Relaxed structures from a DFT study of these cases:
- atomic B on the Al-terminated RuAl(100) surface; 1.4 B atoms/nm²
- subsurface interstitial B under the Al-terminated RuAl(100) surface; 1.4 B atoms/nm²
- inward diffusion of B at the Al-terminated RuAl(100) surface; 1.4 B atoms/nm²
- outward diffusion of B at the Al-terminated RuAl(100) surface; 1.4 B atoms/nm²
- the transition state for diffusion of B into the Al-terminated RuAl(100) surface; 1.4 B atoms/nm²

They can include metastable forms, forms that only their symmetry keeps from distorting, and reference structures, such as a clean host or a free molecule. Many lattices were held, and may come from another functional. Learned potentials proposed many of the starting structures, and made any amorphous part.

A slab (40 Al, 1 B and 32 Ru atoms), relaxed in rev-vdW-DF2 with the first 24 atoms held:
73
Lattice="8.4615 0 0 0 8.4615 0 0 0 25.5" pbc="T T F"
Al 0 0 5.5
Al 4.231 0 5.5
Al 2.115 2.115 5.5
Al 6.346 2.115 5.5
Al 0 4.231 5.5
Al 4.231 4.231 5.5
Al 2.115 6.346 5.5
Al 6.346 6.346 5.5
Ru 2.115 0 6.996
Ru 6.346 0 6.996
Ru 0 2.115 6.996
Ru 4.231 2.115 6.996
Ru 2.115 4.231 6.996
Ru 6.346 4.231 6.996
Ru 0 6.346 6.996
Ru 4.231 6.346 6.996
Al 0 0 8.492
Al 4.231 0 8.492
Al 2.115 2.115 8.492
Al 6.346 2.115 8.492
Al 0 4.231 8.492
Al 4.231 4.231 8.492
Al 2.115 6.346 8.492
Al 6.346 6.346 8.492
Ru 2.115 0.001 9.985
Ru 6.346 0.001 9.978
Ru 0 2.116 9.986
Ru 4.231 2.116 9.986
Ru 2.115 4.231 9.991
Ru 6.346 4.231 9.985
Ru 0 6.347 9.986
Ru 4.231 6.347 9.986
Al 0.002 0.001 11.471
Al 4.228 0.001 11.471
Al 2.115 2.119 11.479
Al 6.346 2.119 11.471
Al 0.002 4.232 11.479
Al 4.228 4.232 11.479
Al 2.115 6.345 11.479
Al 6.346 6.345 11.471
Ru 2.115 0.001 12.967
Ru 6.346 0.001 12.952
Ru 4.234 2.113 12.967
Ru 8.457 2.113 12.967
Ru 2.115 4.232 12.989
Ru 6.345 4.232 12.967
Ru 4.234 6.352 12.967
Ru 8.456 6.352 12.967
Al 0.024 0.001 14.46
Al 4.205 0.001 14.46
Al 2.114 2.107 14.459
Al 6.345 2.141 14.46
Al 4.24 4.232 14.459
Al 8.45 4.232 14.459
Al 6.345 6.323 14.46
Al 2.114 6.358 14.459
Ru 6.346 0.001 15.891
Ru 4.238 2.109 15.996
Ru 8.453 2.109 15.997
Ru 2.114 4.232 16.042
Ru 4.238 6.356 15.997
Ru 8.453 6.355 15.998
Ru 2.115 0.001 16.083
Ru 6.345 4.232 16.083
Al 2.114 2.113 17.282
Al 4.233 4.232 17.282
Al 8.457 4.232 17.283
Al 2.115 6.35 17.283
Al 4.26 0.002 17.409
Al 8.432 0.001 17.409
Al 6.345 2.086 17.409
Al 6.345 6.376 17.409
B 6.346 0.001 18.069

A slab (40 Al, 1 B and 32 Ru atoms), relaxed in rev-vdW-DF2 with the first 24 atoms held:
73
Lattice="8.4615 0 0 0 8.4615 0 0 0 25.5" pbc="T T F"
Al 0 0 5.5
Al 4.231 0 5.5
Al 2.115 2.115 5.5
Al 6.346 2.115 5.5
Al 0 4.231 5.5
Al 4.231 4.231 5.5
Al 2.115 6.346 5.5
Al 6.346 6.346 5.5
Ru 2.115 0 6.996
Ru 6.346 0 6.996
Ru 0 2.115 6.996
Ru 4.231 2.115 6.996
Ru 2.115 4.231 6.996
Ru 6.346 4.231 6.996
Ru 0 6.346 6.996
Ru 4.231 6.346 6.996
Al 0 0 8.492
Al 4.231 0 8.492
Al 2.115 2.115 8.492
Al 6.346 2.115 8.492
Al 0 4.231 8.492
Al 4.231 4.231 8.492
Al 2.115 6.346 8.492
Al 6.346 6.346 8.492
Ru 2.116 0 9.989
Ru 6.347 0.002 9.986
Ru 4.232 2.115 9.987
Ru 8.459 2.115 9.985
Ru 2.116 4.231 9.989
Ru 6.347 4.229 9.986
Ru -0.001 6.346 9.985
Ru 4.229 6.346 9.987
Al 0 0.005 11.476
Al 4.234 0.002 11.477
Al 2.114 2.115 11.467
Al 6.345 2.116 11.478
Al 0 4.226 11.475
Al 4.234 4.229 11.477
Al 2.116 6.346 11.469
Al 6.341 6.346 11.464
Ru 2.115 0.025 12.973
Ru 6.35 0.002 12.973
Ru 0.001 2.115 12.981
Ru 4.226 2.116 12.98
Ru 2.115 4.206 12.973
Ru 6.35 4.229 12.973
Ru 4.25 6.346 12.963
Ru 8.438 6.346 12.953
Al 2.104 6.346 14.278
Al 0.006 0 14.465
Al 4.229 0.009 14.457
Al 2.112 2.116 14.481
Al 6.342 2.116 14.461
Al 0.006 4.231 14.465
Al 4.229 4.223 14.457
Al 6.347 6.346 14.453
Ru 0.018 2.116 16.032
Ru 4.203 2.116 16.04
Ru 6.347 4.246 16.02
Ru 0.046 6.346 16.017
Ru 4.187 6.347 16.002
Ru 6.347 8.447 16.02
Ru 2.107 4.314 16.119
Ru 2.107 8.379 16.119
B 2.155 6.346 16.431
Al 2.106 2.116 17.319
Al 6.341 2.116 17.275
Al 4.259 4.236 17.308
Al 6.342 6.346 17.294
Al 4.259 8.457 17.308
Al 8.41 0.026 17.354
Al 8.41 4.206 17.354
Al 1.339 6.347 18.584

A slab (40 Al, 1 B and 32 Ru atoms), relaxed in rev-vdW-DF2 with the first 24 atoms held:
73
Lattice="8.4615 0 0 0 8.4615 0 0 0 25.5" pbc="T T F"
Al 0 0 5.5
Al 4.231 0 5.5
Al 2.115 2.115 5.5
Al 6.346 2.115 5.5
Al 0 4.231 5.5
Al 4.231 4.231 5.5
Al 2.115 6.346 5.5
Al 6.346 6.346 5.5
Ru 2.115 0 6.996
Ru 6.346 0 6.996
Ru 0 2.115 6.996
Ru 4.231 2.115 6.996
Ru 2.115 4.231 6.996
Ru 6.346 4.231 6.996
Ru 0 6.346 6.996
Ru 4.231 6.346 6.996
Al 0 0 8.492
Al 4.231 0 8.492
Al 2.115 2.115 8.492
Al 6.346 2.115 8.492
Al 0 4.231 8.492
Al 4.231 4.231 8.492
Al 2.115 6.346 8.492
Al 6.346 6.346 8.492
Ru 2.104 0.011 10.002
Ru 0.011 2.104 10.002
Ru 4.232 2.121 9.985
Ru 2.121 4.231 9.985
Ru 6.348 4.229 9.982
Ru 4.229 6.348 9.982
Ru 8.456 6.345 9.985
Ru 6.345 8.456 9.985
Al 4.204 0.001 11.452
Al 2.134 2.134 11.487
Al 6.373 2.114 11.452
Al 0.001 4.204 11.452
Al 4.251 4.25 11.478
Al 6.327 6.326 11.479
Al 2.114 6.373 11.452
Al 8.443 8.443 11.487
Ru 4.303 2.121 12.943
Ru 2.122 4.303 12.942
Ru 8.456 6.274 12.943
Ru 6.274 8.455 12.943
Ru 6.376 4.201 12.986
Ru 4.201 6.376 12.985
Ru 2.079 0.037 13.054
Ru 0.037 2.078 13.054
Al 4.239 0.015 14.492
B 1.059 1.057 14.493
Al 6.339 2.099 14.492
Al 2.46 2.459 14.466
Al 0.016 4.238 14.492
Al 4.295 4.294 14.476
Al 2.1 6.338 14.492
Al 6.283 6.282 14.476
Al 8.118 8.117 14.466
Ru 2.086 0.029 16.004
Ru 0.031 2.085 16.004
Ru 4.272 2.122 16.11
Ru 6.372 4.205 16.082
Ru 2.124 4.27 16.11
Ru 8.454 6.305 16.11
Ru 4.207 6.37 16.082
Ru 6.307 8.453 16.11
Al 4.193 0.012 17.348
Al 2.134 2.134 17.321
Al 6.385 2.102 17.348
Al 0.014 4.192 17.348
Al 4.252 4.251 17.332
Al 6.327 6.325 17.333
Al 2.103 6.383 17.348
Al 8.443 8.442 17.321

A slab (40 Al, 1 B and 32 Ru atoms), relaxed in rev-vdW-DF2 with the first 24 atoms held:
73
Lattice="8.4615 0 0 0 8.4615 0 0 0 25.5" pbc="T T F"
Al 0 0 5.5
Al 4.231 0 5.5
Al 2.115 2.115 5.5
Al 6.346 2.115 5.5
Al 0 4.231 5.5
Al 4.231 4.231 5.5
Al 2.115 6.346 5.5
Al 6.346 6.346 5.5
Ru 2.115 0 6.996
Ru 6.346 0 6.996
Ru 0 2.115 6.996
Ru 4.231 2.115 6.996
Ru 2.115 4.231 6.996
Ru 6.346 4.231 6.996
Ru 0 6.346 6.996
Ru 4.231 6.346 6.996
Al 0 0 8.492
Al 4.231 0 8.492
Al 2.115 2.115 8.492
Al 6.346 2.115 8.492
Al 0 4.231 8.492
Al 4.231 4.231 8.492
Al 2.115 6.346 8.492
Al 6.346 6.346 8.492
Ru 6.345 0.002 9.983
Ru 4.231 2.115 9.989
Ru 8.46 2.116 9.985
Ru 2.115 4.231 9.989
Ru 6.347 4.231 9.985
Ru 0.002 6.345 9.983
Ru 4.231 6.347 9.985
Ru 2.115 8.461 9.985
Al 4.229 0 11.478
Al 2.114 2.114 11.471
Al 6.346 2.117 11.478
Al 0 4.23 11.478
Al 4.232 4.232 11.471
Al 2.117 6.346 11.478
Al 6.348 6.349 11.471
Al 8.459 8.459 11.471
Ru 2.115 0.011 12.967
Ru 6.339 0.007 12.96
Ru 0.011 2.116 12.967
Ru 4.217 2.129 12.994
Ru 2.129 4.217 12.993
Ru 6.335 4.231 12.967
Ru 0.007 6.34 12.96
Ru 4.23 6.335 12.967
Al 4.225 0.028 14.427
Al 6.318 2.121 14.427
Al 0.027 4.226 14.427
Al 2.12 6.319 14.427
Al 6.359 6.36 14.418
Al 8.447 8.448 14.418
Al 2.127 2.128 14.5
Al 4.218 4.219 14.501
Ru 6.313 0.033 15.987
Ru 8.435 2.113 15.951
Ru 6.371 4.235 15.951
Ru 0.032 6.315 15.987
Ru 4.234 6.372 15.951
Ru 2.111 8.437 15.951
Ru 4.172 2.174 16.227
Ru 2.173 4.174 16.225
Al 6.4 6.401 17.222
Al 8.407 8.409 17.222
Al 6.381 2.138 17.258
Al 8.425 4.21 17.257
Al 2.137 6.383 17.258
Al 4.208 8.426 17.258
Al 1.786 1.788 17.523
Al 4.56 4.562 17.526
B 3.172 3.176 17.792

A slab (40 Al, 1 B and 32 Ru atoms), relaxed in rev-vdW-DF2 with the first 24 atoms held:
73
Lattice="8.4615 0 0 0 8.4615 0 0 0 25.5" pbc="T T F"
Al 0 0 5.5
Al 4.231 0 5.5
Al 2.115 2.115 5.5
Al 6.346 2.115 5.5
Al 0 4.231 5.5
Al 4.231 4.231 5.5
Al 2.115 6.346 5.5
Al 6.346 6.346 5.5
Ru 2.115 0 6.996
Ru 6.346 0 6.996
Ru 0 2.115 6.996
Ru 4.231 2.115 6.996
Ru 2.115 4.231 6.996
Ru 6.346 4.231 6.996
Ru 0 6.346 6.996
Ru 4.231 6.346 6.996
Al 0 0 8.492
Al 4.231 0 8.492
Al 2.115 2.115 8.492
Al 6.346 2.115 8.492
Al 0 4.231 8.492
Al 4.231 4.231 8.492
Al 2.115 6.346 8.492
Al 6.346 6.346 8.492
Ru 2.114 0.001 9.99
Ru 6.346 0.001 9.991
Ru 0.001 2.116 9.99
Ru 4.231 2.115 9.988
Ru 2.114 4.23 9.99
Ru 6.346 4.23 9.991
Ru 0 6.346 9.989
Ru 4.231 6.346 9.986
Al 0 0.003 11.477
Al 2.115 2.116 11.477
Al 6.352 2.116 11.476
Al 0 4.228 11.477
Al 4.23 4.24 11.482
Al 2.124 6.346 11.481
Al 6.338 6.347 11.482
Al 4.23 8.453 11.482
Ru 2.111 0.002 12.99
Ru 6.348 0.006 12.992
Ru 4.238 2.116 12.95
Ru 2.111 4.23 12.99
Ru 6.348 4.226 12.992
Ru 4.231 6.347 12.978
Ru 8.461 6.346 12.95
Ru 0.005 2.116 13.064
Al 4.231 0.012 14.463
Al 2.225 2.116 14.453
Al 6.256 2.116 14.468
Al 4.231 4.22 14.463
Al 8.456 4.329 14.463
Al 2.102 6.347 14.462
Al 6.355 6.346 14.464
Al 8.456 8.363 14.462
B 0.022 2.115 15.049
Ru 4.23 2.116 16.046
Ru 4.225 6.347 15.965
Ru 8.46 6.347 16.046
Ru 2.067 0.046 16.06
Ru 6.384 0.042 16.073
Ru 2.068 4.187 16.061
Ru 6.384 4.19 16.073
Ru 8.451 2.116 16.971
Al 4.223 4.271 17.268
Al 2.15 6.347 17.265
Al 6.303 6.347 17.269
Al 4.223 8.423 17.268
Al 2.306 2.116 17.505
Al 6.138 2.116 17.519
Al -0.001 4.431 17.512
Al 8.46 8.262 17.512

A slab (40 Al, 1 B and 32 Ru atoms), relaxed in rev-vdW-DF2 with the first 24 atoms held:
73
Lattice="8.4615 0 0 0 8.4615 0 0 0 25.5" pbc="T T F"
Al 0 0 5.5
Al 4.231 0 5.5
Al 2.115 2.115 5.5
Al 6.346 2.115 5.5
Al 0 4.231 5.5
Al 4.231 4.231 5.5
Al 2.115 6.346 5.5
Al 6.346 6.346 5.5
Ru 2.115 0 6.996
Ru 6.346 0 6.996
Ru 0 2.115 6.996
Ru 4.231 2.115 6.996
Ru 2.115 4.231 6.996
Ru 6.346 4.231 6.996
Ru 0 6.346 6.996
Ru 4.231 6.346 6.996
Al 0 0 8.492
Al 4.231 0 8.492
Al 2.115 2.115 8.492
Al 6.346 2.115 8.492
Al 0 4.231 8.492
Al 4.231 4.231 8.492
Al 2.115 6.346 8.492
Al 6.346 6.346 8.492
Ru 2.106 0 10.022
Ru 6.356 0 10.022
Ru 0 2.105 10.023
Ru 4.231 2.058 9.982
Ru 2.057 4.231 9.98
Ru 6.405 4.231 9.98
Ru 0 6.356 10.022
Ru 4.231 6.405 9.979
Al 4.231 4.233 11.077
Al 4.231 0 11.536
Al 2.108 2.107 11.526
Al 6.354 2.107 11.526
Al 0.001 4.231 11.537
Al 2.108 6.354 11.525
Al 6.354 6.354 11.525
Al 0 0 11.562
B 4.232 4.229 13.043
Ru 2.147 -0.001 13.055
Ru 6.316 0.001 13.055
Ru 0.001 2.144 13.055
Ru 4.231 2.169 13.058
Ru 2.17 4.23 13.055
Ru 6.294 4.231 13.054
Ru 0.001 6.318 13.054
Ru 4.232 6.291 13.056
Al 0 8.46 14.532
Al 2.112 2.109 14.572
Al 6.351 2.11 14.572
Al 0.001 4.23 14.58
Al 2.112 6.348 14.572
Al 6.351 6.349 14.572
Al 4.231 8.46 14.583
Al 4.232 4.228 15.004
Ru 0 2.118 16.115
Ru 0 6.34 16.118
Ru 2.12 8.46 16.119
Ru 6.342 8.46 16.118
Ru 4.231 2.096 16.223
Ru 2.097 4.23 16.221
Ru 6.365 4.23 16.221
Ru 4.231 6.363 16.221
Al 2.088 2.088 17.419
Al 6.374 2.088 17.419
Al 0 4.23 17.44
Al 2.088 6.372 17.421
Al 6.374 6.372 17.421
Al 0 8.46 17.367
Al 4.231 8.46 17.444
Al 4.231 4.231 17.561

A slab (40 Al, 1 B and 32 Ru atoms), relaxed in rev-vdW-DF2 with the first 24 atoms held:
73
Lattice="8.4615 0 0 0 8.4615 0 0 0 25.5" pbc="T T F"
Al 0 0 5.5
Al 4.231 0 5.5
Al 2.115 2.115 5.5
Al 6.346 2.115 5.5
Al 0 4.231 5.5
Al 4.231 4.231 5.5
Al 2.115 6.346 5.5
Al 6.346 6.346 5.5
Ru 2.115 0 6.996
Ru 6.346 0 6.996
Ru 0 2.115 6.996
Ru 4.231 2.115 6.996
Ru 2.115 4.231 6.996
Ru 6.346 4.231 6.996
Ru 0 6.346 6.996
Ru 4.231 6.346 6.996
Al 0 0 8.492
Al 4.231 0 8.492
Al 2.115 2.115 8.492
Al 6.346 2.115 8.492
Al 0 4.231 8.492
Al 4.231 4.231 8.492
Al 2.115 6.346 8.492
Al 6.346 6.346 8.492
Ru 2.115 -0.001 9.989
Ru 0.001 2.115 9.987
Ru 4.232 2.115 9.985
Ru 2.115 4.23 9.989
Ru 6.345 4.232 9.986
Ru -0.001 6.346 9.987
Ru 4.232 6.346 9.985
Ru 6.345 8.459 9.986
Al 2.115 2.114 11.469
Al 6.35 2.114 11.464
Al 4.231 4.235 11.475
Al 8.458 4.232 11.477
Al 2.116 6.345 11.467
Al 6.347 6.345 11.478
Al 4.231 8.456 11.475
Al 8.458 8.458 11.477
Ru 4.254 2.114 12.955
Ru 8.441 2.114 12.963
Ru 6.342 4.23 12.973
Ru 2.114 4.254 12.972
Ru 0.003 6.345 12.978
Ru 4.229 6.345 12.979
Ru 2.114 8.434 12.971
Ru 6.342 8.459 12.973
Al 2.125 2.113 14.273
Al 6.345 2.114 14.455
Al 4.225 4.229 14.464
Al 8.46 4.237 14.457
Al 2.116 6.344 14.478
Al 6.349 6.345 14.461
Al 4.225 8.461 14.464
Al 8.461 8.453 14.457
Ru 6.343 0.015 16.021
Ru 0.044 2.114 16.01
Ru 4.179 2.115 16.032
Ru 6.344 4.214 16.021
Ru 0.023 6.345 16.041
Ru 4.211 6.345 16.029
Ru 2.119 0.078 16.104
Ru 2.119 4.15 16.104
B 2.076 2.114 16.423
Al 8.434 0.001 17.309
Al 6.349 2.115 17.295
Al 8.434 4.227 17.309
Al 2.122 6.345 17.314
Al 6.348 6.345 17.277
Al 4.273 4.257 17.35
Al 4.273 8.433 17.35
Al 2.852 2.114 18.591
